Relaxed crystal structures

PbHfO4 (Cmmm), relaxed in r2SCAN:
{"group": "Cmmm", "cell": {"a": 6.982, "b": 6.956, "c": 3.286}, "sites": [["Hf", "2a", 0, 0, 0], ["Pb", "2c", 0.5, 0, 0.5], ["O", "4g", 0.2987, 0, 0], ["O", "4j", 0, 0.1867, 0.5]]}

HfSnO4 (Pc), relaxed in r2SCAN:
{"group": "Pc", "cell": {"a": 5.139, "b": 5.003, "c": 5.474, "beta": 94.8}, "sites": [["Hf", "2a", 0.224, 0.7735, 0.2918], ["Sn", "2a", 0.7495, 0.7381, 0.6863], ["O", "2a", 0.0765, 0.5451, 0.5953], ["O", "2a", 0.9461, 0.03, 0.4554], ["O", "2a", 0.4334, 0.9678, 0.6043], ["O", "2a", 0.5725, 0.5507, 0.3736]]}
